Relaxed point defects in ScGa7N8 (Cm)

Each is one defect in a periodic cell, named by the atoms that it adds and removes. Nearby atoms may have rearranged, and its site needn't be the most stable one. Unless it was free, the lattice is the bulk crystal's, which may come from another functional.

One interstitial Fe atom (FeGa28N32Sc4, charge +2), loosely relaxed in r2SCAN:
65
Lattice="-5.2125 6.4452 5.5856 5.2125 6.4452 -5.5856 -5.2211 6.4452 -5.5887" pbc="T T T"
Ga 0.069 11.31 -8.341
N -0.737 9.653 -7.607
Ga -2.602 16.097 -7.477
Ga -2.558 12.882 -7.441
N -0.601 12.885 -7.439
Ga -2.755 9.652 -7.242
Ga -0.028 6.463 -5.572
N 1.96 6.54 -5.634
Sc -0.02 9.653 -5.635
N 2.058 9.652 -5.602
Ga -0.028 12.845 -5.572
Sc -5.229 12.922 -5.561
N -3.155 12.874 -5.581
Ga -5.129 16.097 -5.642
N -3.174 16.099 -5.59
Sc -5.228 19.274 -5.56
Ga -5.245 9.653 -5.528
N -3.262 9.653 -5.451
Ga -2.595 8.012 -4.581
N -0.655 8.004 -4.608
N -5.858 8.079 -4.601
Ga 2.633 8.091 -4.623
N -5.858 11.226 -4.6
Ga -2.596 11.294 -4.58
N -0.655 11.303 -4.61
Ga -2.555 14.479 -4.648
N -5.925 14.634 -4.56
N -5.924 17.562 -4.56
N -3.208 4.799 -2.801
Ga 0.021 4.828 -2.778
N 2.028 4.796 -2.795
Ga 0.027 8.028 -2.803
N 1.983 8.024 -2.784
Ga -5.195 8.062 -2.781
Ga -5.195 11.243 -2.78
Ga 0.028 11.278 -2.805
Ga -5.145 14.439 -2.755
N -3.21 14.508 -2.802
N -3.231 8.049 -2.736
N -3.232 11.257 -2.736
Ga -2.535 3.207 -1.859
Ga -2.587 6.411 -1.9
N -0.64 6.43 -1.921
N -5.876 9.653 -1.936
N -0.572 9.654 -1.87
Ga -7.77 12.869 -1.856
N -5.814 12.865 -1.853
Ga -2.587 12.896 -1.903
N -0.64 12.874 -1.921
N -0.565 3.206 -1.841
Ga -2.525 9.654 -1.843
N -3.253 6.322 -0.047
Sc -5.191 9.653 -0.008
N -8.366 12.877 0.004
N -3.076 9.655 0.073
Ga -2.722 7.854 0.855
Ga -7.766 11.272 0.938
Ga -2.719 11.455 0.857
Ga -2.58 4.768 0.962
N -5.816 7.973 0.98
N -5.815 11.334 0.981
Fe -1.794 9.653 1.863
N -3.228 4.835 2.802
Ga -5.192 8.029 2.807
N -3.186 8.064 2.79

One interstitial Fe atom (FeGa28N32Sc4, charge +4, atomic moments summing to 1.9 μB), loosely relaxed in r2SCAN:
65
Lattice="-5.2125 6.4452 5.5856 5.2125 6.4452 -5.5856 -5.2211 6.4452 -5.5887" pbc="T T T"
Ga 0.112 11.385 -8.342
N -0.787 9.667 -7.703
Ga -2.564 12.912 -7.439
N -0.609 12.9 -7.445
Ga -2.873 9.667 -7.251
Ga -5.064 16.112 -5.705
N -3.166 6.451 -5.585
Ga -0.033 6.487 -5.578
N 1.96 6.568 -5.65
Sc -0.04 9.666 -5.648
N 2.031 9.666 -5.615
Ga -0.034 12.845 -5.579
N -3.167 12.881 -5.584
N -3.147 16.111 -5.605
Ga -5.253 9.666 -5.526
N -3.264 9.666 -5.451
Ga -2.542 14.488 -4.669
Ga -2.6 8.028 -4.577
N -0.658 8.027 -4.622
N -5.858 8.087 -4.609
Ga 2.631 8.119 -4.63
N -5.857 11.245 -4.609
Ga -2.6 11.304 -4.576
N -0.658 11.305 -4.622
N -5.943 14.702 -4.554
N -5.942 17.522 -4.554
Fe -6.915 16.111 -3.725
N -3.2 4.811 -2.818
Ga -0.01 4.845 -2.787
N 2.033 4.803 -2.81
Ga 0.034 8.042 -2.822
N 1.984 8.037 -2.794
Ga -5.192 8.086 -2.79
Ga -5.192 11.247 -2.789
Ga 0.034 11.291 -2.822
Ga -5.1 14.393 -2.756
N -3.2 14.522 -2.818
N -3.231 8.068 -2.724
N -3.23 11.264 -2.723
Ga -2.531 3.221 -1.86
Ga -2.579 6.431 -1.91
N -0.635 6.448 -1.928
Ga -7.8 9.666 -1.914
N -5.867 9.666 -1.937
N -0.568 9.667 -1.882
Ga -7.775 12.865 -1.854
N -5.821 12.878 -1.859
Ga -2.579 12.902 -1.909
N -0.635 12.885 -1.928
N -0.56 3.221 -1.846
Ga -2.507 9.666 -1.849
N -3.253 6.317 -0.065
Sc -0.015 6.483 0.015
Sc -5.185 9.666 -0.017
Sc -0.014 12.85 0.015
N -3.015 9.665 0.163
Ga -2.783 7.822 0.87
Ga -7.754 11.289 0.917
Ga -2.78 11.509 0.871
Ga -2.581 4.768 0.956
N -5.802 7.984 0.964
N -5.802 11.348 0.965
N -3.228 4.851 2.791
Ga -5.223 8.043 2.799
N -3.178 8.085 2.775

One interstitial Fe atom (FeGa28N32Sc4, atomic moments summing to 1.9 μB), loosely relaxed in r2SCAN:
65
Lattice="-5.2125 6.4452 5.5856 5.2125 6.4452 -5.5856 -5.2211 6.4452 -5.5887" pbc="T T T"
Ga 0.089 11.365 -8.335
Ga -2.711 9.666 -7.42
N -0.703 9.665 -7.419
Ga -2.573 12.894 -7.449
N -0.61 12.921 -7.431
Ga -5.101 16.112 -5.679
Ga -0.018 6.451 -5.557
N 1.958 6.474 -5.594
Ga -5.233 9.666 -5.559
N 2.063 9.667 -5.59
N -3.133 12.89 -5.591
Ga -0.017 12.881 -5.558
N -3.163 16.112 -5.605
N -3.251 9.666 -5.548
Sc -0.01 9.666 -5.55
N -5.88 14.426 -4.659
N -5.88 17.797 -4.661
Ga -2.597 8.042 -4.63
N -0.664 7.982 -4.592
N -5.884 8.133 -4.602
Ga 2.618 8.069 -4.634
N -5.884 11.199 -4.601
Ga -2.597 11.29 -4.63
N -0.665 11.35 -4.593
Ga -2.581 14.479 -4.642
Fe -6.29 16.113 -3.753
N -3.207 4.834 -2.782
Ga -0.023 4.851 -2.788
N 1.931 4.87 -2.763
Ga 0.005 8.029 -2.794
N 1.965 8.043 -2.785
Ga -5.211 8.082 -2.803
N -3.253 8.07 -2.785
Ga -5.211 11.251 -2.803
N -3.253 11.263 -2.785
Ga 0.004 11.304 -2.795
N -3.207 14.499 -2.782
Ga -5.123 14.412 -2.748
N -0.696 6.448 -1.954
N -5.896 9.666 -1.957
N -0.697 12.884 -1.955
Ga -2.567 3.221 -1.851
N -0.606 3.221 -1.854
Ga -2.616 6.465 -1.871
Ga -7.821 9.666 -1.915
Ga -2.569 9.666 -1.864
N -0.599 9.666 -1.886
Ga -7.786 12.883 -1.864
Ga -2.616 12.867 -1.871
N -5.823 12.856 -1.845
Sc 0.013 0.05 -0.036
N -3.254 6.413 -0.008
Sc 0.013 6.392 -0.035
Sc -5.246 9.666 -0.019
N -3.176 9.666 -0.027
N -8.346 12.887 -0.005
Ga -2.671 8.012 0.933
Ga -7.794 11.299 0.944
Ga -2.671 11.32 0.933
Ga -2.595 4.818 0.951
N -5.855 7.995 0.979
N -5.854 11.336 0.979
N -3.248 4.844 2.8
Ga -5.236 8.035 2.797
N -3.282 8.017 2.822

One interstitial Fe atom (FeGa28N32Sc4, charge -2), loosely relaxed in r2SCAN:
65
Lattice="-5.2125 6.4452 5.5856 5.2125 6.4452 -5.5856 -5.2211 6.4452 -5.5887" pbc="T T T"
Ga -0.002 11.24 -8.329
N -0.699 9.648 -7.493
Ga -2.573 12.876 -7.456
Ga -2.678 16.104 -7.47
Ga -2.633 9.644 -7.446
N -0.62 12.875 -7.44
N -3.192 9.639 -5.574
Sc -0.019 9.591 -5.574
N 2.055 9.669 -5.573
Sc -5.187 12.851 -5.563
N -3.121 12.893 -5.583
Ga -5.219 16.052 -5.572
N -3.271 16.118 -5.622
N 2.645 6.499 -5.509
Ga -5.168 9.677 -5.527
Ga -2.553 14.562 -4.721
N -0.663 7.885 -4.628
Ga -2.641 7.961 -4.649
Ga 2.691 8.123 -4.58
N -5.798 8.185 -4.55
N -5.85 11.213 -4.554
Ga -2.578 11.262 -4.645
N -0.644 11.311 -4.649
N -5.852 14.502 -4.607
N -5.812 17.537 -4.542
N -3.266 14.717 -2.908
Ga -0.044 4.845 -2.787
N -3.244 8.003 -2.779
Ga -0.003 7.983 -2.818
N 1.945 8.02 -2.773
Ga -5.201 8.073 -2.752
N -3.204 11.113 -2.845
Ga -0.024 11.277 -2.824
Ga -5.24 14.501 -2.784
N -3.288 4.846 -2.727
N 1.936 4.816 -2.744
Ga -5.248 11.278 -2.67
N -0.596 12.946 -2.084
Ga -2.5 13.207 -2.063
N -0.685 6.437 -1.89
Ga -2.511 9.545 -1.853
N -5.987 9.616 -1.936
N -0.569 9.624 -1.879
N -6.033 12.953 -1.924
N -0.603 3.226 -1.813
Ga -2.561 3.291 -1.841
Ga -2.629 6.428 -1.841
Ga -7.948 12.889 -1.841
Fe -3.482 11.643 -1.003
Sc -5.172 9.852 -0.054
Ga -5.287 12.72 -0.059
N -3.225 6.392 0.031
Ga -5.211 6.459 0.024
N -3.103 9.487 0.009
N -8.566 12.871 -0.002
Sc -0.333 12.874 -0.008
N -5.835 8.057 0.908
Ga -2.577 4.806 0.979
Ga -2.567 7.975 0.981
Ga -2.535 11.152 1.03
Ga -7.97 11.295 0.967
N -6.083 11.303 1.091
Ga -5.179 8.119 2.719
N -3.29 4.818 2.789
N -3.262 8.071 2.792

One interstitial Fe atom (FeGa28N32Sc4, charge -1, atomic moments summing to 1 μB), loosely relaxed in r2SCAN:
65
Lattice="-5.2125 6.4452 5.5856 5.2125 6.4452 -5.5856 -5.2211 6.4452 -5.5887" pbc="T T T"
Ga 0.072 11.357 -8.337
Ga -2.667 9.66 -7.488
N -0.682 9.663 -7.46
Ga -2.574 12.892 -7.457
N -0.61 12.93 -7.432
Ga -5.039 16.106 -5.743
Ga -0.013 6.438 -5.568
N 1.961 6.455 -5.596
Ga -5.217 9.667 -5.586
N -3.231 9.665 -5.587
Sc -0.016 9.665 -5.576
N 2.057 9.667 -5.594
N -3.126 12.893 -5.6
N -3.1 16.11 -5.638
Ga -2.592 8.042 -4.655
Ga 2.622 8.06 -4.653
Ga -2.591 11.289 -4.655
N -0.661 7.974 -4.617
N -5.881 8.146 -4.622
N -5.882 11.188 -4.622
N -0.659 11.357 -4.617
N -5.865 14.39 -4.642
Ga -2.585 14.475 -4.644
N -5.875 17.85 -4.638
Fe -6.215 16.13 -3.895
N -3.21 4.838 -2.78
Ga -0.037 4.855 -2.785
Ga 0.004 8.025 -2.819
N 1.967 8.04 -2.803
Ga -5.209 8.077 -2.827
N -3.253 8.071 -2.81
Ga -5.21 11.255 -2.828
N -3.254 11.26 -2.811
Ga 0.002 11.304 -2.817
Ga -5.146 14.425 -2.758
N -3.215 14.497 -2.783
N 1.902 4.875 -2.748
N -0.709 6.46 -1.969
N -5.886 9.666 -1.989
N -0.715 12.869 -1.97
Ga -2.579 3.221 -1.855
N -0.624 3.221 -1.863
Ga -2.623 6.475 -1.874
Ga -7.803 9.663 -1.948
Ga -2.573 9.666 -1.879
N -0.597 9.663 -1.929
N -5.825 12.849 -1.853
Ga -7.789 12.879 -1.87
Ga -2.628 12.858 -1.878
N -3.221 9.666 -0.069
N -3.245 6.44 -0.004
Sc 0.012 6.397 -0.046
Ga -5.22 6.451 0.022
Sc -5.274 9.666 -0.033
N -8.338 12.882 -0.012
Ga -2.591 4.829 0.933
Ga -7.798 11.3 0.943
N -5.858 7.997 0.984
Ga -2.649 8.058 0.967
N -5.857 11.336 0.982
Ga -2.657 11.284 0.956
N -3.247 4.841 2.783
Ga -5.253 8.03 2.803
N -3.316 8.003 2.842
Sc -5.2 6.494 5.536

One interstitial Fe atom (FeGa28N32Sc4, charge +1, atomic moments summing to 2.9 μB), loosely relaxed in r2SCAN:
65
Lattice="-5.2125 6.4452 5.5856 5.2125 6.4452 -5.5856 -5.2211 6.4452 -5.5887" pbc="T T T"
Ga 0.077 11.338 -8.336
N -0.664 9.655 -7.5
Ga -2.609 16.097 -7.478
Ga -2.568 12.891 -7.437
N -0.607 12.899 -7.433
Ga -2.74 9.652 -7.339
Ga -5.121 16.097 -5.664
Ga -0.024 6.446 -5.557
N 1.963 6.496 -5.605
Sc 0.001 9.652 -5.577
N 2.071 9.653 -5.585
Sc -5.201 12.853 -5.6
N -3.132 12.876 -5.58
Ga -0.024 12.859 -5.561
N -3.173 16.098 -5.586
Ga -5.237 9.654 -5.538
N -3.248 9.652 -5.507
Ga -2.591 8.021 -4.606
N -0.655 7.986 -4.596
N -5.87 8.102 -4.593
Ga 2.627 8.074 -4.622
N -5.87 11.204 -4.591
Ga -2.592 11.284 -4.608
N -0.656 11.32 -4.6
N -5.827 14.51 -4.625
Ga -2.572 14.474 -4.638
N -5.829 17.686 -4.628
Fe -6.734 16.097 -3.746
N -3.21 4.805 -2.785
Ga -0.013 4.839 -2.776
N 1.956 4.853 -2.76
Ga 0.013 8.022 -2.794
N 1.971 8.032 -2.778
Ga -5.204 8.07 -2.787
N -3.246 8.051 -2.764
Ga -5.204 11.239 -2.785
N -3.246 11.254 -2.766
Ga 0.012 11.284 -2.798
N -3.209 14.501 -2.784
Ga -5.136 14.415 -2.747
Ga -2.608 6.431 -1.883
N -0.679 6.438 -1.935
N -5.89 9.654 -1.94
Ga -2.557 9.653 -1.859
N -0.595 9.653 -1.878
Ga -7.781 12.861 -1.853
Ga -2.608 12.872 -1.884
N -0.68 12.867 -1.936
Ga -2.551 3.208 -1.846
N -0.587 3.207 -1.841
N -5.819 12.854 -1.844
N -3.248 6.362 -0.019
Sc -5.227 9.653 -0.006
N -3.142 9.652 0.006
Sc -10.413 12.898 -0.016
N -8.344 12.876 0.005
Ga -2.703 7.921 0.902
Ga -7.786 11.279 0.947
Ga -2.704 11.383 0.902
Ga -2.585 4.785 0.967
N -5.84 7.975 0.986
N -5.841 11.329 0.988
N -3.242 4.828 2.809
Ga -5.226 8.02 2.809
N -3.257 8.008 2.824

One interstitial Fe atom (FeGa28N32Sc4, charge +3, atomic moments summing to 4.6 μB), loosely relaxed in r2SCAN:
65
Lattice="-5.2125 6.4452 5.5856 5.2125 6.4452 -5.5856 -5.2211 6.4452 -5.5887" pbc="T T T"
Ga 0.121 11.376 -8.305
N -0.721 9.653 -7.593
Ga -2.571 12.893 -7.436
N -0.612 12.9 -7.434
Ga -2.809 9.652 -7.297
Ga -5.05 16.096 -5.736
N -3.151 6.435 -5.578
Ga -0.036 6.461 -5.562
N 1.958 6.523 -5.623
Sc -0.024 9.653 -5.596
N 2.043 9.652 -5.594
Ga -0.035 12.846 -5.564
Sc -5.217 12.863 -5.589
N -3.152 12.871 -5.578
N -3.145 16.099 -5.593
Ga -5.244 9.653 -5.525
N -3.254 9.653 -5.479
Ga -2.598 8.021 -4.586
N -0.661 7.999 -4.605
N -5.868 8.091 -4.595
Ga 2.626 8.088 -4.621
N -5.868 11.214 -4.594
Ga -2.598 11.286 -4.585
N -0.661 11.308 -4.607
Ga -2.556 14.467 -4.645
N -5.873 14.585 -4.591
N -5.873 17.611 -4.592
Fe -6.689 16.099 -3.786
N -3.195 4.804 -2.791
Ga -0.018 4.831 -2.772
N 1.981 4.819 -2.775
Ga 0.024 8.02 -2.81
N 1.977 8.027 -2.781
Ga -5.196 8.075 -2.785
Ga -5.196 11.234 -2.785
Ga 0.023 11.287 -2.811
N -3.194 14.5 -2.791
N -3.238 8.055 -2.74
N -3.239 11.25 -2.74
Ga -5.092 14.375 -2.718
Ga -2.587 6.433 -1.889
N -0.656 6.437 -1.928
Ga -7.805 9.654 -1.914
N -5.879 9.654 -1.939
N -0.585 9.653 -1.889
Ga -7.784 12.859 -1.85
Ga -2.589 12.87 -1.887
N -0.657 12.869 -1.928
Ga -2.538 3.208 -1.842
N -0.577 3.206 -1.834
Ga -2.54 9.653 -1.845
N -5.825 12.852 -1.846
N -3.253 6.336 -0.038
Sc -5.23 9.653 -0.01
Sc -10.428 12.887 -0.003
N -3.098 9.652 0.082
Ga -2.809 7.874 0.899
Ga -7.767 11.285 0.941
Ga -2.808 11.429 0.898
Ga -2.587 4.77 0.964
N -5.822 7.971 0.982
N -5.822 11.335 0.984
N -3.237 4.835 2.803
Ga -5.231 8.027 2.812
N -3.232 8.041 2.811
